Relaxed point defects in TiMnSi (Pnma)

Each is one defect in a periodic cell, named by the atoms that it adds and removes. Nearby atoms may have rearranged, and its site needn't be the most stable one. Unless it was free, the lattice is the bulk crystal's, which may come from another functional.

One Ti vacancy (Mn16Si16Ti15, net moment 0.1 μB), relaxed in r2SCAN:
47
Lattice="-6.188 -7.3775 0 6.188 -7.3775 0 6.188 0 7.4388" pbc="T T T"
Mn 2.235 -11.991 0.441
Mn 2.233 -8.292 0.442
Mn 2.234 -4.575 0.434
Si -1.648 -8.289 0.946
Si 4.644 -8.254 0.955
Si -1.567 -4.605 0.969
Si 4.641 -4.644 0.967
Ti 0.221 -10.109 1.322
Ti 0.225 -6.466 1.322
Mn 6.434 -6.438 1.305
Ti 0.196 -2.795 1.332
Ti 3.326 -10.127 2.393
Ti -2.858 -6.424 2.372
Ti 3.335 -6.448 2.394
Ti 3.33 -2.782 2.382
Si 1.512 -11.972 2.735
Si 1.518 -4.612 2.744
Si 1.56 -0.915 2.661
Si 1.522 -8.289 2.767
Mn -0.887 -8.292 3.25
Mn 5.348 -8.283 3.268
Mn -0.862 -4.611 3.272
Mn 5.32 -4.598 3.278
Mn 7.146 -10.111 4.15
Mn 7.129 -6.468 4.144
Mn 0.943 -10.141 4.185
Mn 0.951 -6.443 4.202
Si 4.765 -10.144 4.679
Si -1.462 -6.446 4.68
Si 4.752 -6.44 4.693
Si 4.726 -2.756 4.682
Ti 2.934 -11.972 5.04
Ti 9.108 -8.28 5.036
Ti 2.969 -8.29 5.071
Ti 2.933 -4.613 5.051
Ti 6.06 -12.014 6.111
Ti -0.203 -8.306 6.088
Ti 6.034 -8.285 6.128
Ti 6.06 -4.574 6.109
Si 7.824 -10.141 6.469
Si 7.83 -6.437 6.468
Si 1.662 -10.025 6.559
Si 1.665 -6.548 6.578
Mn 4.055 -10.169 6.985
Mn 4.047 -6.431 6.98
Mn 10.198 -6.438 6.977
Mn 4.02 -2.755 7

One Mn vacancy (Mn15Si16Ti16, net moment 4 μB), relaxed in r2SCAN:
47
Lattice="-6.188 -7.3775 0 6.188 -7.3775 0 6.188 0 7.4388" pbc="T T T"
Mn 2.164 -8.278 0.424
Mn 2.164 -4.633 0.424
Mn 2.176 -11.983 0.455
Mn -4.012 -8.305 0.455
Si 4.55 -8.307 0.949
Si 4.55 -4.604 0.949
Si -1.608 -8.3 0.955
Si -1.608 -4.611 0.955
Ti 0.191 -10.161 1.319
Ti 0.202 -6.455 1.312
Ti 6.342 -6.455 1.32
Ti 0.191 -2.75 1.319
Ti 3.251 -10.181 2.38
Ti -2.874 -6.455 2.373
Ti 3.28 -6.455 2.4
Ti 3.251 -2.729 2.38
Si 1.487 -8.309 2.745
Si 1.487 -4.601 2.745
Si 1.454 -12.108 2.83
Si 7.641 -8.18 2.83
Mn 5.259 -8.312 3.248
Mn 5.259 -4.599 3.248
Mn -0.894 -8.31 3.265
Mn -0.894 -4.601 3.265
Mn 0.896 -10.173 4.148
Mn 7.084 -10.115 4.148
Mn 0.894 -6.455 4.154
Si 4.698 -10.142 4.68
Si -1.497 -6.455 4.673
Si 4.775 -6.455 4.661
Si 4.698 -2.768 4.68
Ti 2.926 -11.963 5.038
Ti 2.903 -8.282 5.031
Ti 9.114 -8.325 5.038
Ti 2.903 -4.629 5.031
Ti 5.992 -11.991 6.105
Ti -0.196 -8.297 6.105
Ti 5.983 -8.325 6.101
Ti 5.983 -4.586 6.101
Si 7.76 -6.455 6.367
Si 1.612 -10.138 6.453
Si 7.8 -10.15 6.453
Si 1.61 -6.455 6.468
Mn 3.991 -10.135 6.981
Mn 4.014 -6.455 6.963
Mn 10.149 -6.455 6.979
Mn 3.991 -2.776 6.981

One Si vacancy (Mn16Si15Ti16, net moment 0.8 μB), relaxed in r2SCAN:
47
Lattice="-6.188 -7.3775 0 6.188 -7.3775 0 6.188 0 7.4388" pbc="T T T"
Mn 2.143 -8.005 0.318
Mn 2.143 -4.906 0.318
Mn 2.187 -11.954 0.435
Mn -4.001 -8.334 0.435
Si -1.627 -8.305 0.969
Si 4.581 -8.294 0.961
Si -1.627 -4.605 0.969
Si 4.581 -4.616 0.961
Ti 0.189 -10.14 1.315
Ti 6.396 -6.455 1.32
Ti 0.189 -2.771 1.315
Ti 0.133 -6.455 1.365
Ti 3.286 -10.135 2.39
Ti -2.915 -6.455 2.404
Ti 3.305 -6.455 2.413
Ti 3.286 -2.776 2.39
Si 1.482 -11.985 2.744
Si 1.489 -8.284 2.722
Si 7.67 -8.303 2.744
Si 1.489 -4.627 2.722
Mn -0.896 -8.302 3.271
Mn 5.288 -8.285 3.268
Mn -0.896 -4.609 3.271
Mn 5.288 -4.625 3.268
Mn 7.107 -10.155 4.156
Mn 0.919 -10.133 4.156
Mn 0.913 -6.455 4.178
Mn 7.184 -6.455 4.267
Si 4.728 -10.13 4.684
Si -1.491 -6.455 4.688
Si 4.735 -6.455 4.718
Si 4.728 -2.781 4.684
Ti 2.953 -11.93 4.994
Ti 9.141 -8.358 4.994
Ti 2.902 -8.305 5.044
Ti 2.902 -4.605 5.044
Ti 6.024 -11.974 6.111
Ti -0.164 -8.314 6.111
Ti 5.976 -8.294 6.118
Ti 5.976 -4.616 6.118
Si 1.624 -10.219 6.481
Si 7.812 -10.07 6.481
Si 1.619 -6.455 6.485
Mn 4.005 -10.154 6.99
Mn 3.995 -6.455 7.004
Mn 10.195 -6.455 6.981
Mn 4.005 -2.757 6.99
